Relaxed structures: Fr2MoAgI6

In Fr2MoAgI6, every Ag atom was replaced by Cu or Au. Each began in the structure of Fr2MoAgI6, and the atoms and the lattice relaxed within its symmetry.

Fr2MoAgI6 (Fm-3m), spin-polarized, relaxed in PBEsol+U (VASP):
{"group": "Fm-3m", "cell": {"a": 11.501}, "sites": [["Ag", "4a", 0, 0, 0], ["Fr", "8c", 0.25, 0.25, 0.25], ["I", "24e", 0, 0, 0.2573], ["Mo", "4b", 0, 0, 0.5]]}

Fr2MoCuI6 (Fm-3m), spin-polarized, not the ground state, relaxed in PBEsol (our DFT code):
{"group": "Fm-3m", "cell": {"a": 11.272}, "sites": [["Cu", "4a", 0, 0, 0], ["Fr", "8c", 0.25, 0.25, 0.25], ["I", "24e", 0, 0, 0.2512], ["Mo", "4b", 0, 0, 0.5]]}

Fr2MoCuI6 (Fm-3m), spin-polarized, not the ground state, relaxed in r2SCAN (our DFT code):
{"group": "Fm-3m", "cell": {"a": 11.538}, "sites": [["Cu", "4a", 0, 0, 0], ["Fr", "8c", 0.25, 0.25, 0.25], ["I", "24e", 0, 0, 0.2524], ["Mo", "4b", 0, 0, 0.5]]}

Fr2MoCuI6 (Fm-3m), spin-polarized, not the ground state, relaxed in PBEsol+U (VASP):
{"group": "Fm-3m", "cell": {"a": 11.288}, "sites": [["Cu", "4a", 0, 0, 0], ["Fr", "8c", 0.25, 0.25, 0.25], ["I", "24e", 0, 0, 0.2519], ["Mo", "4b", 0, 0, 0.5]]}

Fr2MoAuI6 (Fm-3m), spin-polarized, relaxed in HSE06 (our DFT code):
{"group": "Fm-3m", "cell": {"a": 11.735}, "sites": [["Au", "4a", 0, 0, 0], ["Fr", "8c", 0.25, 0.25, 0.25], ["I", "24e", 0, 0, 0.2584], ["Mo", "4b", 0, 0, 0.5]]}

Fr2MoAuI6 (Fm-3m), spin-polarized, relaxed in PBEsol (our DFT code):
{"group": "Fm-3m", "cell": {"a": 11.479}, "sites": [["Au", "4a", 0, 0, 0], ["Fr", "8c", 0.25, 0.25, 0.25], ["I", "24e", 0, 0, 0.2562], ["Mo", "4b", 0, 0, 0.5]]}

Fr2MoAuI6 (Fm-3m), spin-polarized, relaxed in r2SCAN (our DFT code):
{"group": "Fm-3m", "cell": {"a": 11.723}, "sites": [["Au", "4a", 0, 0, 0], ["Fr", "8c", 0.25, 0.25, 0.25], ["I", "24e", 0, 0, 0.2568], ["Mo", "4b", 0, 0, 0.5]]}
